Relaxed crystal structures

Zr8O15 (Pmm2), relaxed in r2SCAN:
{"group": "Pmm2", "cell": {"a": 3.563, "b": 7.25, "c": 10.436}, "sites": [["Zr", "1a", 0, 0, 0.0018], ["Zr", "1b", 0, 0.5, 0], ["Zr", "1a", 0, 0, 0.4955], ["Zr", "1b", 0, 0.5, 0.5059], ["Zr", "2h", 0.5, 0.2496, 0.2492], ["Zr", "2h", 0.5, 0.2486, 0.7489], ["O", "2g", 0, 0.2503, 0.099], ["O", "2g", 0, 0.2222, 0.3493], ["O", "2g", 0, 0.2531, 0.5984], ["O", "2g", 0, 0.2487, 0.8493], ["O", "1c", 0.5, 0, 0.1571], ["O", "1c", 0.5, 0, 0.652], ["O", "1c", 0.5, 0, 0.9036], ["O", "1d", 0.5, 0.5, 0.1502], ["O", "1d", 0.5, 0.5, 0.398], ["O", "1d", 0.5, 0.5, 0.6503], ["O", "1d", 0.5, 0.5, 0.8996]]}

Zr8O15H2 (Pmm2), relaxed in r2SCAN:
{"group": "Pmm2", "cell": {"a": 3.58, "b": 7.269, "c": 10.432}, "sites": [["Zr", "1a", 0, 0, 0.001], ["Zr", "1b", 0, 0.5, -0.0067], ["Zr", "1a", 0, 0, 0.4946], ["Zr", "1b", 0, 0.5, 0.5028], ["Zr", "2h", 0.5, 0.2578, 0.2469], ["Zr", "2h", 0.5, 0.2508, 0.745], ["O", "2g", 0, 0.2518, 0.0934], ["O", "2g", 0, 0.2281, 0.3401], ["O", "2g", 0, 0.2547, 0.5978], ["O", "2g", 0, 0.2489, 0.8451], ["O", "1c", 0.5, 0, 0.1653], ["O", "1c", 0.5, 0, 0.6503], ["O", "1c", 0.5, 0, 0.905], ["O", "1d", 0.5, 0.5, 0.1434], ["O", "1d", 0.5, 0.5, 0.3927], ["O", "1d", 0.5, 0.5, 0.6446], ["O", "1d", 0.5, 0.5, 0.8934], ["H", "2h", 0.5, 0.1301, 0.4422]]}

Hf3Zr5O15 (Fmm2), relaxed in r2SCAN:
{"group": "Fmm2", "cell": {"a": 14.275, "b": 14.421, "c": 10.394}, "sites": [["Zr", "4a", 0, 0, 0], ["Zr", "4a", 0, 0, 0.5154], ["Hf", "8d", 0.2594, 0, 0.0007], ["Zr", "8c", 0, 0.2515, 0.0066], ["Zr", "8b", 0.25, 0.25, 0.013], ["Hf", "16e", 0.1208, 0.117, 0.2459], ["Zr", "16e", 0.1295, 0.1255, 0.7632], ["O", "8d", 0.1156, 0, 0.3921], ["O", "8d", 0.1258, 0, 0.6526], ["O", "8d", 0.1326, 0, 0.9134], ["O", "16e", 0.1288, 0.2518, 0.1641], ["O", "16e", 0.1258, 0.268, 0.4173], ["O", "8c", 0, 0.124, 0.1044], ["O", "8c", 0, 0.1398, 0.3513], ["O", "8c", 0, 0.1254, 0.6041], ["O", "8c", 0, 0.1133, 0.8499], ["O", "16e", 0.242, 0.1194, 0.1073], ["O", "16e", 0.2395, 0.1243, 0.3578]]}

Hf3Zr5O15 (P1), relaxed in r2SCAN:
{"group": "P1", "cell": {"a": 9.48, "b": 8.535, "c": 9.505, "alpha": 111, "beta": 113.41, "gamma": 108.23}, "sites": [["Zr", "1a", 0.1255, 0.242, 0.1585], ["Zr", "1a", 0.1186, 0.7401, 0.6566], ["Zr", "1a", 0.6181, 0.2395, 0.6567], ["Zr", "1a", 0.6203, 0.7405, 0.1589], ["Zr", "1a", 0.4104, 0.5027, 0.6316], ["Hf", "1a", 0.4083, 0.0066, 0.1314], ["Hf", "1a", 0.911, 0.5015, 0.13], ["Zr", "1a", 0.9098, 0.0045, 0.6309], ["Hf", "1a", 0.8706, 0.7547, 0.8395], ["Zr", "1a", 0.8665, 0.2542, 0.3373], ["Hf", "1a", 0.3667, 0.7527, 0.3373], ["Zr", "1a", 0.3671, 0.2535, 0.8405], ["Hf", "1a", 0.5783, 0.4897, 0.3654], ["Zr", "1a", 0.5776, 0.9899, 0.864], ["Hf", "1a", 0.0764, 0.4905, 0.8648], ["Zr", "1a", 0.0779, 0.9883, 0.3625], ["O", "1a", 0.3317, 0.7015, 0.6982], ["O", "1a", 0.8337, 0.2046, 0.7059], ["O", "1a", 0.8321, 0.7035, 0.1989], ["O", "1a", 1.0014, 0.0431, 0.8845], ["O", "1a", 0.9858, 0.5401, 0.3791], ["O", "1a", 0.4851, 0.0405, 0.3772], ["O", "1a", 0.4892, 0.541, 0.8806], ["O", "1a", 0.6569, 0.7918, 0.7934], ["O", "1a", 0.6474, 0.2876, 0.2922], ["O", "1a", 0.153, 0.7846, 0.2919], ["O", "1a", 0.1548, 0.2937, 0.7972], ["O", "1a", -0.0017, 0.9536, 0.1141], ["O", "1a", -0.0073, 0.4531, 0.615], ["O", "1a", 0.4942, 0.9515, 0.6135], ["O", "1a", 0.4965, 0.4526, 0.1177], ["O", "1a", 0.1124, 0.9614, 0.6017], ["O", "1a", 0.6143, 0.463, 0.603], ["O", "1a", 0.6097, 0.9613, 0.1025], ["O", "1a", 0.134, 0.2844, 0.4017], ["O", "1a", 0.1339, 0.7853, 0.9051], ["O", "1a", 0.6324, 0.2831, 0.9021], ["O", "1a", 0.633, 0.7859, 0.4038], ["O", "1a", 0.3696, 0.524, 0.3781], ["O", "1a", 0.3749, 0.0324, 0.8966], ["O", "1a", 0.8779, 0.5352, 0.898], ["O", "1a", 0.8769, 0.035, 0.396], ["O", "1a", 0.8556, 0.2145, 0.0923], ["O", "1a", 0.8539, 0.7111, 0.5949], ["O", "1a", 0.3543, 0.2109, 0.5949], ["O", "1a", 0.3468, 0.7032, 0.093]]}

YHf5Zr10O29F (P1), relaxed in r2SCAN:
{"group": "P1", "cell": {"a": 7.454, "b": 8.549, "c": 9.54, "alpha": 110.9, "beta": 93.88, "gamma": 93.02}, "sites": [["Zr", "1a", 0.1255, 0.1793, 0.0957], ["Zr", "1a", 0.6173, 0.9209, 0.3464], ["Hf", "1a", 0.1186, 0.6704, 0.5968], ["Zr", "1a", 0.6204, 0.4266, 0.8487], ["Zr", "1a", 0.4106, 0.2885, 0.4258], ["Y", "1a", 0.9028, 0.0442, 0.6803], ["Hf", "1a", 0.4071, 0.7951, 0.9242], ["Zr", "1a", 0.9076, 0.5434, 0.1746], ["Hf", "1a", 0.8584, 0.8052, 0.8914], ["Zr", "1a", 0.3684, 0.5645, 0.1527], ["Zr", "1a", 0.8665, 0.3128, 0.403], ["Zr", "1a", 0.3698, 0.064, 0.6605], ["Hf", "1a", 0.5803, 0.1933, 0.0772], ["Zr", "1a", 0.0829, 0.9425, 0.341], ["Hf", "1a", 0.5715, 0.692, 0.5742], ["Zr", "1a", 0.0779, 0.4467, 0.8257], ["O", "1a", 0.8327, 0.7799, 0.2867], ["O", "1a", 0.3314, 0.5262, 0.5367], ["O", "1a", 0.8376, 0.2966, 0.8025], ["O", "1a", 1.0002, 0.0267, 0.8968], ["O", "1a", 0.4862, 0.7925, 0.1341], ["O", "1a", 0.9937, 0.5388, 0.3843], ["O", "1a", 0.503, 0.2844, 0.6338], ["O", "1a", 0.6505, 0.9548, 0.9678], ["O", "1a", 0.1519, 0.7102, 0.2127], ["O", "1a", 0.653, 0.4564, 0.4634], ["O", "1a", 0.1654, 0.2144, 0.7174], ["F", "1a", -0.012, 0.9439, 0.1205], ["O", "1a", 0.4921, 0.6917, 0.3621], ["O", "1a", -0.0062, 0.4495, 0.616], ["O", "1a", 0.4996, 0.1975, 0.8702], ["O", "1a", 0.1149, 0.4006, 0.0465], ["O", "1a", 0.61, 0.1468, 0.2933], ["O", "1a", 0.1165, 0.8888, 0.5417], ["O", "1a", 0.6137, 0.6504, 0.7898], ["O", "1a", 0.1341, 0.1996, 0.3275], ["O", "1a", 0.623, 0.9433, 0.5795], ["O", "1a", 0.1292, 0.7125, 0.8363], ["O", "1a", 0.6327, 0.4614, 0.0866], ["O", "1a", 0.3759, 0.3298, 0.198], ["O", "1a", 0.8723, 0.0877, 0.4499], ["O", "1a", 0.3723, 0.8352, 0.7103], ["O", "1a", 0.8732, 0.5999, 0.9619], ["O", "1a", 0.8543, 0.2749, 0.1659], ["O", "1a", 0.3554, 0.0285, 0.4215], ["O", "1a", 0.3552, 0.5326, 0.9156]]}

LiYHf5Zr10O30 (P1), relaxed in r2SCAN:
{"group": "P1", "cell": {"a": 7.479, "b": 8.563, "c": 9.617, "alpha": 110.86, "beta": 94.65, "gamma": 93.26}, "sites": [["Zr", "1a", 0.1225, 0.1793, 0.0987], ["Zr", "1a", 0.6258, 0.9183, 0.3342], ["Hf", "1a", 0.1272, 0.6656, 0.582], ["Zr", "1a", 0.6318, 0.4193, 0.8381], ["Zr", "1a", 0.4202, 0.2897, 0.4155], ["Y", "1a", 0.9117, 0.0389, 0.6627], ["Hf", "1a", 0.4321, 0.7783, 0.9153], ["Zr", "1a", 0.9161, 0.5407, 0.1644], ["Hf", "1a", 0.8765, 0.8117, 0.8961], ["Zr", "1a", 0.3734, 0.559, 0.1438], ["Zr", "1a", 0.8712, 0.3115, 0.3941], ["Zr", "1a", 0.3796, 0.0617, 0.6366], ["Hf", "1a", 0.5823, 0.1878, 0.0622], ["Zr", "1a", 0.0841, 0.9406, 0.3154], ["Hf", "1a", 0.581, 0.6927, 0.566], ["Zr", "1a", 0.0864, 0.4419, 0.8147], ["Li", "1a", 0.2163, 0.9583, 0.8398], ["O", "1a", 0.8378, 0.7768, 0.2693], ["O", "1a", 0.3422, 0.5291, 0.5261], ["O", "1a", 0.8452, 0.2922, 0.7812], ["O", "1a", 1.0042, 0.0348, 0.8859], ["O", "1a", 0.4875, 0.7881, 0.1261], ["O", "1a", 0.9947, 0.5369, 0.3753], ["O", "1a", 0.5053, 0.285, 0.6228], ["O", "1a", 0.6627, 0.9503, 0.9678], ["O", "1a", 0.1624, 0.7019, 0.2118], ["O", "1a", 0.6625, 0.4569, 0.4596], ["O", "1a", 0.177, 0.2088, 0.714], ["O", "1a", 1.0183, 0.9449, 0.1086], ["O", "1a", 0.5075, 0.6852, 0.3506], ["O", "1a", 1.0075, 0.4475, 0.6069], ["O", "1a", 0.5155, 0.1872, 0.8525], ["O", "1a", 0.1184, 0.3978, 0.0375], ["O", "1a", 0.615, 0.1464, 0.283], ["O", "1a", 0.1278, 0.8871, 0.5327], ["O", "1a", 0.6258, 0.6465, 0.7823], ["O", "1a", 0.1416, 0.2133, 0.3306], ["O", "1a", 0.6294, 0.942, 0.5642], ["O", "1a", 0.1473, 0.7199, 0.8264], ["O", "1a", 0.6388, 0.4551, 0.0728], ["O", "1a", 0.3817, 0.3226, 0.1873], ["O", "1a", 0.8791, 0.0839, 0.4362], ["O", "1a", 0.3834, 0.8403, 0.7039], ["O", "1a", 0.8868, 0.5938, 0.9508], ["O", "1a", 0.8574, 0.2741, 0.1574], ["O", "1a", 0.3617, 0.0264, 0.4034], ["O", "1a", 0.3634, 0.5243, 0.9056]]}

LiYZr15O30 (P1), relaxed in r2SCAN:
{"group": "P1", "cell": {"a": 7.49, "b": 8.591, "c": 9.619, "alpha": 110.54, "beta": 95.18, "gamma": 93.13}, "sites": [["Zr", "1a", 0.1235, 0.1813, 0.0947], ["Zr", "1a", 0.6263, 0.9205, 0.3473], ["Zr", "1a", 0.1231, 0.6705, 0.5903], ["Zr", "1a", 0.628, 0.4246, 0.8443], ["Zr", "1a", 0.4146, 0.295, 0.4268], ["Zr", "1a", 0.9118, 0.0465, 0.6774], ["Zr", "1a", 0.4226, 0.7845, 0.9066], ["Zr", "1a", 0.9152, 0.543, 0.1699], ["Zr", "1a", 0.8812, 0.8183, 0.9037], ["Zr", "1a", 0.3697, 0.563, 0.1468], ["Zr", "1a", 0.8689, 0.3139, 0.4001], ["Zr", "1a", 0.3698, 0.0658, 0.654], ["Zr", "1a", 0.5833, 0.1923, 0.0691], ["Y", "1a", 0.0719, 0.9446, 0.3327], ["Zr", "1a", 0.5833, 0.6934, 0.5703], ["Zr", "1a", 0.0821, 0.4462, 0.8202], ["Li", "1a", 0.34, -0.0255, 0.179], ["O", "1a", 0.8205, 0.7767, 0.2576], ["O", "1a", 0.3373, 0.5318, 0.5277], ["O", "1a", 0.8372, 0.2848, 0.78], ["O", "1a", 0.9914, 0.044, 0.8836], ["O", "1a", 0.4696, 0.7988, 0.131], ["O", "1a", 0.972, 0.5481, 0.3868], ["O", "1a", 0.49, 0.2902, 0.6349], ["O", "1a", 0.6636, 0.9539, 0.971], ["O", "1a", 0.161, 0.6912, 0.2255], ["O", "1a", 0.6567, 0.452, 0.4673], ["O", "1a", 0.1609, 0.2086, 0.714], ["O", "1a", 0.0609, 0.9433, 0.101], ["O", "1a", 0.511, 0.6914, 0.3574], ["O", "1a", 0.0038, 0.446, 0.6095], ["O", "1a", 0.5077, 0.1923, 0.8596], ["O", "1a", 0.1137, 0.3986, 0.0345], ["O", "1a", 0.6029, 0.1427, 0.2845], ["O", "1a", 0.107, 0.8991, 0.5579], ["O", "1a", 0.627, 0.6491, 0.7877], ["O", "1a", 0.1388, 0.2213, 0.3331], ["O", "1a", 0.6443, 0.9477, 0.5817], ["O", "1a", 0.14, 0.7101, 0.8239], ["O", "1a", 0.6379, 0.4592, 0.0762], ["O", "1a", 0.3775, 0.3306, 0.191], ["O", "1a", 0.8625, 0.0945, 0.4582], ["O", "1a", 0.3866, 0.8369, 0.7001], ["O", "1a", 0.886, 0.5895, 0.9513], ["O", "1a", 0.8613, 0.2767, 0.1648], ["O", "1a", 0.3669, 0.0279, 0.4151], ["O", "1a", 0.3622, 0.5277, 0.9094]]}

LiHf6Zr10O29N (P1), relaxed in r2SCAN:
{"group": "P1", "cell": {"a": 7.464, "b": 8.522, "c": 9.544, "alpha": 110.41, "beta": 94.99, "gamma": 93.7}, "sites": [["Zr", "1a", 0.1215, 0.1813, 0.0927], ["Zr", "1a", 0.6145, 0.9277, 0.3431], ["Zr", "1a", 0.1229, 0.6706, 0.5879], ["Zr", "1a", 0.6244, 0.4217, 0.8395], ["Zr", "1a", 0.4104, 0.2855, 0.4147], ["Zr", "1a", 0.9098, 0.0453, 0.6742], ["Hf", "1a", 0.4237, 0.7849, 0.8983], ["Zr", "1a", 0.9131, 0.5498, 0.1663], ["Zr", "1a", 0.8757, 0.8162, 0.8985], ["Hf", "1a", 0.3701, 0.5639, 0.141], ["Hf", "1a", 0.868, 0.3166, 0.3943], ["Zr", "1a", 0.3669, 0.065, 0.6411], ["Hf", "1a", 0.5795, 0.1927, 0.0667], ["Hf", "1a", 0.0665, 0.9544, 0.335], ["Zr", "1a", 0.5792, 0.69, 0.5624], ["Hf", "1a", 0.0807, 0.4454, 0.8169], ["Li", "1a", 0.2886, 0.9098, 0.1548], ["O", "1a", 0.8301, 0.7839, 0.2707], ["O", "1a", 0.3344, 0.5274, 0.5292], ["O", "1a", 0.8389, 0.2826, 0.7834], ["O", "1a", 1.0011, 0.0399, 0.8802], ["O", "1a", 0.4824, 0.7917, 0.1201], ["O", "1a", 0.9855, 0.5445, 0.3787], ["O", "1a", 0.4982, 0.2891, 0.6279], ["O", "1a", 0.6606, 0.9578, 0.9618], ["O", "1a", 0.1595, 0.7136, 0.2116], ["O", "1a", 0.6568, 0.4559, 0.458], ["O", "1a", 0.1593, 0.2105, 0.7088], ["O", "1a", 0.0318, 0.9482, 0.1131], ["O", "1a", 0.4995, 0.6914, 0.3511], ["O", "1a", -0.0064, 0.4508, 0.61], ["O", "1a", 0.5031, 0.1946, 0.8582], ["O", "1a", 0.1172, 0.406, 0.0362], ["O", "1a", 0.6183, 0.1498, 0.2828], ["O", "1a", 0.0992, 0.8969, 0.5423], ["O", "1a", 0.6258, 0.6508, 0.7823], ["O", "1a", 0.1246, 0.221, 0.332], ["O", "1a", 0.642, 0.9489, 0.5769], ["O", "1a", 0.1406, 0.7128, 0.8284], ["O", "1a", 0.6319, 0.4644, 0.0777], ["O", "1a", 0.3755, 0.3307, 0.1886], ["O", "1a", 0.8703, 0.0955, 0.454], ["O", "1a", 0.3793, 0.8374, 0.6949], ["O", "1a", 0.8817, 0.5889, 0.9475], ["O", "1a", 0.8561, 0.28, 0.1558], ["N", "1a", 0.3508, 0.0243, 0.4005], ["O", "1a", 0.3603, 0.5269, 0.9014]]}

YHf5Zr10O29Cl (P1), relaxed in r2SCAN:
{"group": "P1", "cell": {"a": 7.432, "b": 8.568, "c": 9.597, "alpha": 111.03, "beta": 92.73, "gamma": 93.51}, "sites": [["Zr", "1a", 0.1255, 0.1793, 0.0957], ["Zr", "1a", 0.6229, 0.9149, 0.3459], ["Hf", "1a", 0.1226, 0.661, 0.593], ["Zr", "1a", 0.6217, 0.4229, 0.8476], ["Zr", "1a", 0.4151, 0.2824, 0.426], ["Y", "1a", 0.9017, 0.0396, 0.6823], ["Hf", "1a", 0.407, 0.7911, 0.9216], ["Zr", "1a", 0.9063, 0.5417, 0.1778], ["Hf", "1a", 0.8577, 0.7892, 0.8719], ["Zr", "1a", 0.3701, 0.5617, 0.1518], ["Zr", "1a", 0.8715, 0.3067, 0.4035], ["Zr", "1a", 0.3756, 0.0601, 0.6649], ["Hf", "1a", 0.5829, 0.1898, 0.0752], ["Zr", "1a", 0.095, 0.9381, 0.3569], ["Hf", "1a", 0.5726, 0.6857, 0.5684], ["Zr", "1a", 0.0794, 0.4403, 0.8252], ["O", "1a", 0.8326, 0.7629, 0.3202], ["O", "1a", 0.3368, 0.5174, 0.5416], ["O", "1a", 0.8395, 0.2895, 0.8115], ["O", "1a", 1.0082, 0.0194, 0.8955], ["O", "1a", 0.4986, 0.7873, 0.1315], ["O", "1a", 1.013, 0.5246, 0.3804], ["O", "1a", 0.5137, 0.2782, 0.6331], ["O", "1a", 0.641, 0.9513, 0.944], ["O", "1a", 0.1494, 0.7115, 0.2089], ["O", "1a", 0.6569, 0.4532, 0.4546], ["O", "1a", 0.1664, 0.211, 0.7102], ["Cl", "1a", -0.0935, 0.9467, 0.142], ["O", "1a", 0.4777, 0.6913, 0.3631], ["O", "1a", -0.0148, 0.4468, 0.6182], ["O", "1a", 0.4895, 0.2001, 0.8741], ["O", "1a", 0.1194, 0.3993, 0.0461], ["O", "1a", 0.6135, 0.1426, 0.2924], ["O", "1a", 0.1225, 0.8849, 0.5496], ["O", "1a", 0.6155, 0.6414, 0.7815], ["O", "1a", 0.1415, 0.1945, 0.3304], ["O", "1a", 0.6228, 0.9387, 0.5805], ["O", "1a", 0.1287, 0.7045, 0.8327], ["O", "1a", 0.6325, 0.4595, 0.0869], ["O", "1a", 0.3768, 0.3245, 0.1959], ["O", "1a", 0.8745, 0.0851, 0.4573], ["O", "1a", 0.3722, 0.8274, 0.7086], ["O", "1a", 0.8703, 0.5938, 0.9573], ["O", "1a", 0.8544, 0.2797, 0.1655], ["O", "1a", 0.3634, 0.0243, 0.4253], ["O", "1a", 0.3569, 0.5316, 0.9149]]}

YHf5Zr10O29Cl (P1), relaxed in SCAN:
{"group": "P1", "cell": {"a": 7.419, "b": 8.554, "c": 9.579, "alpha": 111.02, "beta": 92.69, "gamma": 93.55}, "sites": [["Zr", "1a", 0.1255, 0.1793, 0.0957], ["Zr", "1a", 0.6225, 0.9159, 0.3464], ["Hf", "1a", 0.1223, 0.6622, 0.5943], ["Zr", "1a", 0.6212, 0.4235, 0.848], ["Zr", "1a", 0.4144, 0.2833, 0.4262], ["Y", "1a", 0.9009, 0.0402, 0.6831], ["Hf", "1a", 0.4075, 0.7916, 0.9216], ["Zr", "1a", 0.9065, 0.5424, 0.1782], ["Hf", "1a", 0.8572, 0.7896, 0.8717], ["Zr", "1a", 0.3704, 0.5623, 0.1523], ["Zr", "1a", 0.8713, 0.3078, 0.4041], ["Zr", "1a", 0.3749, 0.0604, 0.6655], ["Hf", "1a", 0.5827, 0.1902, 0.0758], ["Zr", "1a", 0.0941, 0.9387, 0.3573], ["Hf", "1a", 0.5717, 0.6864, 0.5691], ["Zr", "1a", 0.0795, 0.4413, 0.8257], ["O", "1a", 0.833, 0.764, 0.3207], ["O", "1a", 0.3365, 0.5185, 0.5428], ["O", "1a", 0.8394, 0.2902, 0.8127], ["O", "1a", 0.0083, 0.0193, 0.8956], ["O", "1a", 0.4993, 0.7877, 0.1312], ["O", "1a", 0.0135, 0.5259, 0.3814], ["O", "1a", 0.5138, 0.2783, 0.6335], ["O", "1a", 0.6413, 0.9522, 0.9433], ["O", "1a", 0.1497, 0.7123, 0.2089], ["O", "1a", 0.6563, 0.4543, 0.4552], ["O", "1a", 0.1659, 0.2117, 0.7096], ["Cl", "1a", 0.9062, 0.9468, 0.1416], ["O", "1a", 0.4782, 0.6921, 0.3638], ["O", "1a", 0.985, 0.4483, 0.6189], ["O", "1a", 0.4875, 0.2011, 0.8755], ["O", "1a", 0.1197, 0.3997, 0.0464], ["O", "1a", 0.6132, 0.1433, 0.2922], ["O", "1a", 0.1221, 0.8856, 0.5506], ["O", "1a", 0.6152, 0.6423, 0.7818], ["O", "1a", 0.1406, 0.1948, 0.3307], ["O", "1a", 0.6221, 0.9389, 0.5816], ["O", "1a", 0.1288, 0.7054, 0.8336], ["O", "1a", 0.6324, 0.4594, 0.0877], ["O", "1a", 0.3768, 0.3251, 0.197], ["O", "1a", 0.8735, 0.0861, 0.458], ["O", "1a", 0.3717, 0.8272, 0.709], ["O", "1a", 0.8698, 0.5947, 0.9577], ["O", "1a", 0.8546, 0.2802, 0.166], ["O", "1a", 0.3632, 0.0249, 0.4257], ["O", "1a", 0.3573, 0.5324, 0.915]]}

YHf5Zr9O29Cl (P1), relaxed in SCAN:
{"group": "P1", "cell": {"a": 7.452, "b": 8.502, "c": 9.522, "alpha": 109.46, "beta": 94.6, "gamma": 92.57}, "sites": [["Zr", "1a", 0.6225, 0.9159, 0.3464], ["Hf", "1a", 0.1217, 0.667, 0.6081], ["Zr", "1a", 0.6246, 0.4099, 0.8508], ["Zr", "1a", 0.4095, 0.2853, 0.4225], ["Y", "1a", 0.9048, 0.0415, 0.6775], ["Hf", "1a", 0.4148, 0.7681, 0.9219], ["Zr", "1a", 0.9261, 0.5468, 0.1849], ["Hf", "1a", 0.8596, 0.793, 0.9113], ["Zr", "1a", 0.3728, 0.5551, 0.1606], ["Zr", "1a", 0.8797, 0.3145, 0.4142], ["Zr", "1a", 0.3781, 0.0602, 0.6658], ["Hf", "1a", 0.6064, 0.2111, 0.0974], ["Zr", "1a", 0.0916, 0.9504, 0.3502], ["Hf", "1a", 0.5763, 0.6834, 0.5772], ["Zr", "1a", 0.0888, 0.4337, 0.8405], ["O", "1a", 0.8455, 0.8005, 0.2472], ["O", "1a", 0.3354, 0.5354, 0.5312], ["O", "1a", 0.8451, 0.2822, 0.8146], ["O", "1a", 0.8664, 0.7834, 0.699], ["O", "1a", 0.4695, 0.7966, 0.1379], ["O", "1a", -0.0228, 0.5583, 0.4056], ["O", "1a", 0.4912, 0.2822, 0.6432], ["O", "1a", 0.6613, 0.9515, 0.9853], ["O", "1a", 0.1693, 0.7143, 0.2442], ["O", "1a", 0.6612, 0.4522, 0.4915], ["O", "1a", 0.1688, 0.1987, 0.7427], ["Cl", "1a", 1.1067, 1.013, 0.0575], ["O", "1a", 0.5318, 0.6818, 0.3619], ["O", "1a", 1.0078, 0.4464, 0.6281], ["O", "1a", 0.5107, 0.1843, 0.8793], ["O", "1a", 0.1218, 0.4264, 0.0596], ["O", "1a", 0.6167, 0.1437, 0.2955], ["O", "1a", 0.1248, 0.8928, 0.5482], ["O", "1a", 0.6121, 0.6435, 0.8008], ["O", "1a", 0.1353, 0.2106, 0.3764], ["O", "1a", 0.6237, 0.9366, 0.582], ["O", "1a", 0.1418, 0.6977, 0.8442], ["O", "1a", 0.6413, 0.4612, 0.0861], ["O", "1a", 0.4071, 0.3342, 0.2146], ["O", "1a", 0.8682, 0.0793, 0.4613], ["O", "1a", 0.3773, 0.8326, 0.7223], ["O", "1a", 0.8761, 0.5869, 0.9595], ["O", "1a", 0.8539, 0.299, 0.19], ["O", "1a", 0.3698, 0.0238, 0.4225], ["O", "1a", 0.3692, 0.5224, 0.9215]]}

Hf8Zr12O37S (P1), relaxed in r2SCANh:
{"group": "P1", "cell": {"a": 7.866, "b": 8.524, "c": 11.758, "alpha": 70.68, "beta": 109.79, "gamma": 91.35}, "sites": [["Zr", "1a", 0.9732, 0.1882, 0.8854], ["Zr", "1a", 0.3779, 0.5791, 0.6866], ["Zr", "1a", 0.7756, 0.9838, 0.4843], ["Zr", "1a", 0.173, 0.3855, 0.284], ["Hf", "1a", 0.5596, 0.784, 0.0811], ["Hf", "1a", 0.0046, 0.2949, 0.5779], ["Zr", "1a", 0.403, 0.6979, 0.3802], ["Hf", "1a", 0.8067, 0.0929, 0.1791], ["Zr", "1a", 0.2122, 0.4974, 0.9799], ["Hf", "1a", 0.6172, 0.8978, 0.783], ["Hf", "1a", 0.0024, 0.8, 0.1282], ["Zr", "1a", 0.421, 0.2079, 0.9106], ["Zr", "1a", 0.8241, 0.6124, 0.7137], ["Zr", "1a", 0.2293, 0.0143, 0.5083], ["Zr", "1a", 0.6216, 0.4137, 0.3121], ["Hf", "1a", 0.5926, 0.3025, 0.6161], ["Hf", "1a", 0.992, 0.7005, 0.422], ["Zr", "1a", 0.39, 0.0998, 0.2176], ["Zr", "1a", 0.7883, 0.5002, 0.0197], ["Hf", "1a", 0.2026, 0.8979, 0.7988], ["S", "1a", 0.1823, 0.9128, 0.9946], ["O", "1a", 0.1598, 0.4903, 0.5775], ["O", "1a", 0.5604, 0.891, 0.3785], ["O", "1a", 0.9604, 0.2893, 0.1785], ["O", "1a", 0.3874, 0.6747, 0.9633], ["O", "1a", 0.8929, 0.0606, 0.0406], ["O", "1a", 0.2915, 0.4585, 0.8354], ["O", "1a", 0.7077, 0.8686, 0.6452], ["O", "1a", 0.1001, 0.265, 0.442], ["O", "1a", 0.4929, 0.6677, 0.2398], ["O", "1a", 0.2261, 0.9052, 0.2351], ["O", "1a", 0.6352, 0.3041, 0.0178], ["O", "1a", 0.0454, 0.7058, 0.8172], ["O", "1a", 0.449, 0.1015, 0.6221], ["O", "1a", 0.8347, 0.5054, 0.4225], ["O", "1a", 0.5048, 0.3277, 0.756], ["O", "1a", 0.8992, 0.7302, 0.5574], ["O", "1a", 0.3058, 0.1354, 0.3567], ["O", "1a", 0.7067, 0.5368, 0.1609], ["O", "1a", 0.939, 0.4198, 0.9089], ["O", "1a", 0.3476, 0.8204, 0.7044], ["O", "1a", 0.7379, 0.2184, 0.5093], ["O", "1a", 0.1234, 0.6175, 0.3115], ["O", "1a", 0.5469, 0.015, 0.1116], ["O", "1a", 0.1513, 0.1712, 0.7745], ["O", "1a", 0.5583, 0.5756, 0.5821], ["O", "1a", 0.9526, 0.9682, 0.3776], ["O", "1a", 0.357, 0.3775, 0.1825], ["O", "1a", 0.7583, 0.7776, 0.9852], ["O", "1a", 0.8568, 0.37, 0.6917], ["O", "1a", 0.2595, 0.7747, 0.4913], ["O", "1a", 0.6602, 0.178, 0.2881], ["O", "1a", 0.0569, 0.5755, 0.0918], ["O", "1a", 0.4673, 0.98, 0.8801], ["O", "1a", 0.249, 0.2316, 0.0184], ["O", "1a", 0.6472, 0.6252, 0.8175], ["O", "1a", 0.0448, 0.0217, 0.6085], ["O", "1a", 0.4393, 0.4249, 0.4163]]}
